Relaxed surfaces of Ti2InN (P63/mmc)

Miller indices refer to the conventional cell with roughly a = 3.1 Å, c = 14.0 Å. A slab's termination, or an adsorbate's site, needn't be the most stable one. Unless it was free, the lattice is the bulk crystal's, which may come from another functional.

A (10-13) slab (20 In, 20 N and 40 Ti atoms), relaxed in r2SCAN:
80
Lattice="3.0724 0 0 0 32.2335 0 0 0 26.2576" pbc="T T F"
N 0 32.05 7.526
In 1.536 3.61 8.12
In 0 19.619 8.125
Ti 1.536 0.516 8.428
Ti 1.536 14.287 8.419
Ti 1.536 24.827 8.44
In 0 27.405 8.42
Ti 0 30.395 8.436
N 1.536 7.427 8.498
Ti 0 8.756 8.485
In 1.536 11.328 8.471
N 0 23.493 8.456
Ti 0 16.572 8.709
Ti 0 6.071 8.798
Ti 1.536 22.14 8.774
N 1.536 30.953 9.643
N 0 14.793 9.691
In 0 2.214 10.467
In 1.536 18.321 10.544
Ti 0 23.602 10.625
Ti 1.536 29.053 10.622
Ti 1.536 7.511 10.67
Ti 0 12.962 10.655
N 1.536 22.192 10.835
N 0 6.1 10.861
In 0 10.071 11.017
Ti 1.536 15.331 10.995
In 1.536 26.171 10.956
Ti 0 31.445 10.955
Ti 1.536 4.701 11.066
Ti 0 20.794 11.057
N 0 29.591 11.944
N 1.536 13.482 11.996
In 1.536 0.842 12.88
Ti 0 6.182 12.942
In 0 16.959 12.932
Ti 1.536 22.289 12.906
Ti 0 27.76 12.947
Ti 1.536 11.653 12.994
N 1.536 4.764 13.129
N 0 20.881 13.129
Ti 0 3.345 13.315
Ti 0 14.001 13.31
In 0 24.802 13.326
Ti 1.536 30.108 13.264
In 1.536 8.685 13.378
Ti 1.536 19.472 13.352
N 0 12.17 14.314
N 1.536 28.279 14.261
Ti 1.536 4.826 15.192
Ti 0 20.967 15.2
In 0 31.69 15.24
Ti 0 10.316 15.302
In 1.536 15.59 15.301
Ti 1.536 26.43 15.263
N 0 3.428 15.396
N 1.536 19.569 15.423
Ti 1.536 2.017 15.587
Ti 1.536 12.708 15.635
Ti 0 18.159 15.633
Ti 0 28.799 15.603
In 1.536 23.44 15.714
In 0 7.314 15.79
N 1.536 10.808 16.614
N 0 26.968 16.567
Ti 0 3.456 17.46
Ti 1.536 19.621 17.483
Ti 0 25.189 17.548
Ti 0 0.771 17.773
N 1.536 2.1 17.759
Ti 1.536 9.012 17.83
Ti 0 11.366 17.822
In 0 14.356 17.838
Ti 1.536 16.934 17.817
N 0 18.268 17.801
Ti 1.536 27.474 17.838
In 1.536 30.433 17.787
In 1.536 5.917 18.138
In 0 22.142 18.133
N 0 9.711 18.732

A (10-11) slab (16 In, 16 N and 32 Ti atoms), relaxed in r2SCAN:
64
Lattice="6.1448 0 0 1.5362 14.2517 0 0 0 25.156" pbc="T T F"
In 3.087 10.559 7.506
In 6.13 10.561 7.507
N 6.145 0.113 7.608
Ti 1.534 8.114 8.216
Ti 4.61 8.124 8.229
Ti 1.494 0.865 8.486
Ti 4.65 0.864 8.485
N 3.072 6.876 8.664
N 6.145 6.868 8.654
Ti 1.537 12.821 8.771
Ti 4.608 12.777 8.934
In 3.072 3.189 9.422
Ti 1.536 5.689 9.377
Ti 4.608 5.692 9.377
In 6.145 3.175 9.489
N 3.065 13.686 9.949
N 6.152 13.686 9.949
In 1.537 10.191 10.232
In 4.608 10.172 10.263
Ti 3.071 7.687 10.678
Ti 6.146 7.69 10.674
Ti 3.073 0.393 10.991
Ti 6.144 0.378 11.018
N 1.536 6.393 11.305
N 4.609 6.393 11.304
Ti 3.068 12.33 11.519
Ti 6.149 12.329 11.518
Ti 3.071 5.113 11.929
Ti 6.146 5.119 11.935
In 1.544 2.606 12.181
In 4.601 2.607 12.184
N 1.536 13.249 12.585
N 4.609 13.268 12.571
In 3.065 9.658 12.975
In 6.153 9.658 12.972
Ti 4.608 7.145 13.221
Ti 1.537 7.152 13.227
Ti 3.077 14.186 13.637
Ti 6.14 14.187 13.638
N 3.073 5.871 13.851
N 6.144 5.872 13.852
Ti 4.609 11.886 14.138
Ti 1.536 11.872 14.165
Ti 1.537 4.577 14.478
Ti 4.608 4.574 14.482
In 3.072 2.074 14.924
In 6.145 2.093 14.893
N 3.08 12.83 15.207
N 6.137 12.831 15.207
In 1.537 9.076 15.734
In 4.609 9.089 15.667
Ti 3.072 6.575 15.78
Ti 6.145 6.572 15.779
Ti 1.536 13.74 16.222
Ti 4.608 13.695 16.385
N 1.536 5.388 16.492
N 4.609 5.397 16.502
Ti 3.115 11.4 16.67
Ti 6.103 11.401 16.671
Ti 6.143 4.14 16.927
Ti 3.074 4.151 16.94
N 4.609 12.152 17.548
In 4.623 1.704 17.649
In 1.522 1.706 17.65

A (10-12) slab (10 In, 10 N and 20 Ti atoms), relaxed in r2SCAN:
40
Lattice="3.0724 0 0 0 14.9784 0 0 0 27.0976" pbc="T T F"
Ti 0 11.283 7.613
In 0 8.424 7.87
Ti 1.536 5.934 8.335
N 0 4.628 8.56
N 1.536 12.137 8.558
In 0 0.819 8.78
Ti 1.536 3.343 9.077
Ti 1.536 10.402 9.82
Ti 0 12.82 9.761
In 1.536 7.64 10.634
Ti 0 5.075 10.687
N 1.536 3.714 11.103
N 0 11.183 11.057
In 1.536 14.811 11.326
Ti 0 2.365 11.521
Ti 0 9.528 12.341
Ti 1.536 11.916 12.27
Ti 1.536 4.13 13.139
In 0 6.665 13.185
N 0 2.762 13.549
N 1.536 10.252 13.549
In 0 13.838 13.913
Ti 1.536 1.395 13.959
Ti 1.536 8.587 14.827
Ti 0 10.976 14.757
Ti 0 3.16 15.576
In 1.536 5.692 15.772
N 1.536 1.811 15.995
N 0 9.32 16.04
Ti 0 0.45 16.41
In 1.536 12.863 16.464
Ti 0 7.683 17.337
Ti 1.536 10.101 17.277
Ti 1.536 2.182 18.021
In 0 4.706 18.317
N 0 0.897 18.538
N 1.536 8.367 18.54
Ti 1.536 14.569 18.763
In 0 12.079 19.228
Ti 0 9.22 19.485

A (0001) slab (2 In, 2 N and 4 Ti atoms), relaxed in r2SCAN with the first 3 atoms held:
8
Lattice="3.0724 0 0 -1.5362 2.6608 0 0 0 26.3136" pbc="T T F"
N 0 0 10.85
Ti 1.536 0.887 11.963
In 0 1.774 14.351
In 1.536 0.887 7.29
Ti 0 1.774 9.724
Ti 1.536 0.887 16.752
N 0 0 17.859
Ti 0 1.774 18.953

A (0001) slab (4 In, 4 N and 8 Ti atoms), relaxed in r2SCAN:
16
Lattice="3.0724 0 0 0 5.3216 0 0 0 28.7011" pbc="T T F"
In 1.536 1.628 7.378
Ti 1.536 4.31 9.724
Ti 0 1.677 9.777
N 0 5.209 10.824
N 1.536 2.563 10.901
Ti 1.536 0.773 11.956
Ti 0 3.46 11.957
In 0 1.663 14.341
In 1.536 4.324 14.36
Ti 1.536 0.799 16.744
Ti 0 3.433 16.745
N 0 5.224 17.8
N 1.536 2.548 17.877
Ti 1.536 4.338 18.924
Ti 0 1.65 18.977
In 0 4.289 21.323

A (10-13) slab (10 In, 10 N and 20 Ti atoms), relaxed in r2SCAN with the first 16 atoms held:
40
Lattice="3.0724 0 0 1.5362 16.1168 0 0 0 25.3212" pbc="T T F"
N 1.536 10.845 11.037
Ti 3.072 3.534 11.973
Ti 1.536 9 12.027
In 3.072 14.325 12
N 1.536 2.128 12.192
Ti 3.072 0.722 12.412
In 1.536 6.047 12.385
Ti 3.072 11.373 12.358
N 3.072 9.528 13.348
Ti 1.536 2.216 14.285
Ti 3.072 7.682 14.338
In 1.536 13.008 14.311
N 3.072 0.81 14.504
In 3.072 4.73 14.697
Ti 1.536 10.055 14.67
Ti 3.072 15.521 14.723
In 1.536 0.883 7.188
N 1.536 4.765 7.524
Ti 3.072 6.098 7.513
In 1.536 8.686 7.499
Ti 1.536 11.655 7.472
Ti 3.072 3.41 7.838
Ti 3.072 13.942 7.765
N 3.072 12.162 8.744
In 1.536 15.689 9.604
Ti 1.536 4.858 9.694
Ti 3.072 10.325 9.697
N 3.072 3.445 9.898
In 3.072 7.43 10.033
Ti 1.536 2.046 10.12
Ti 1.536 12.701 10.05
N 1.536 8.168 15.647
Ti 3.072 0.857 16.567
Ti 1.536 6.364 16.845
In 3.072 11.715 16.847
Ti 3.072 8.718 16.86
Ti 1.536 14.284 16.884
N 3.072 15.619 16.882
In 1.536 3.35 17.139
N 3.072 7.057 17.755

A (10-11) slab (8 In, 8 N and 16 Ti atoms), relaxed in r2SCAN with the first 12 atoms held:
32
Lattice="3.0724 0 0 1.5362 14.2517 0 0 0 24.9382" pbc="T T F"
Ti 3.072 7.639 10.607
Ti 3.072 0.431 11.043
N 1.536 6.381 11.271
Ti 3.072 12.331 11.499
Ti 3.072 5.122 11.935
In 1.536 2.611 12.36
N 1.536 13.258 12.578
In 3.072 9.654 12.796
Ti 1.536 7.143 13.221
Ti 3.072 14.186 13.657
N 3.072 5.884 13.885
Ti 1.536 11.834 14.113
In 3.072 10.55 7.474
N 3.072 0.097 7.644
Ti 1.536 8.081 8.167
Ti 1.536 0.882 8.44
N 3.072 6.828 8.603
Ti 1.536 12.842 8.811
Ti 1.536 5.661 9.347
In 3.072 3.174 9.558
N 3.072 13.725 9.942
In 1.536 10.176 10.167
Ti 1.536 4.604 14.526
In 3.072 2.075 14.996
N 3.072 12.782 15.157
In 1.536 9.112 15.625
Ti 3.072 6.584 15.814
Ti 1.536 13.683 16.251
N 1.536 5.406 16.546
Ti 3.072 11.411 16.624
Ti 3.072 4.153 16.985
In 1.536 1.66 17.707

A (20-23) slab (16 In, 16 N and 32 Ti atoms), relaxed in r2SCAN with the first 25 atoms held:
64
Lattice="3.0724 0 0 1.5362 29.1178 0 0 0 25.1635" pbc="T T F"
N 3.072 5.274 10.655
Ti 1.536 3.96 11.203
Ti 3.072 13.562 11.173
In 1.536 23.32 11.188
N 3.072 26.93 11.295
In 3.072 1.421 11.402
Ti 1.536 11.179 11.416
Ti 3.072 20.781 11.387
N 1.536 19.468 11.935
In 1.536 8.397 12.468
Ti 3.072 18.154 12.483
Ti 1.536 27.756 12.453
N 3.072 12.006 12.574
Ti 3.072 5.857 12.666
In 1.536 15.615 12.681
Ti 3.072 25.373 12.696
N 1.536 4.544 13.214
Ti 1.536 12.833 13.732
In 3.072 22.591 13.747
Ti 3.072 3.231 13.762
Ti 1.536 20.052 13.946
N 1.536 26.2 13.854
In 1.536 0.692 13.96
Ti 3.072 10.449 13.975
N 3.072 18.738 14.493
In 1.536 9.82 7.229
Ti 3.072 7.274 7.72
N 1.536 5.986 8.042
In 3.072 23.941 8.552
In 1.536 2.211 8.702
Ti 3.072 4.744 8.67
Ti 1.536 14.2 8.705
Ti 3.072 11.907 8.88
Ti 1.536 21.416 9.001
N 1.536 27.64 9.002
N 3.072 20.13 9.323
Ti 3.072 28.455 9.766
In 3.072 9.165 9.893
In 3.072 16.387 9.917
N 1.536 12.709 10.049
Ti 1.536 18.899 9.953
Ti 1.536 6.603 10.124
Ti 1.536 26.114 10.105
Ti 1.536 17.401 15.02
Ti 3.072 27.059 15.019
Ti 1.536 5.055 15.205
In 3.072 7.565 15.226
N 1.536 11.302 15.159
In 3.072 14.851 15.249
Ti 1.536 24.654 15.218
N 3.072 3.819 15.838
Ti 1.536 2.531 16.161
N 3.072 25.509 16.346
Ti 3.072 12.079 16.364
Ti 1.536 9.762 16.529
Ti 3.072 19.29 16.468
In 1.536 21.814 16.499
In 3.072 0.033 16.736
N 1.536 18.059 17.092
N 3.072 10.472 17.389
Ti 3.072 16.773 17.415
Ti 1.536 26.278 17.495
Ti 3.072 24.031 17.695
In 1.536 14.251 17.894
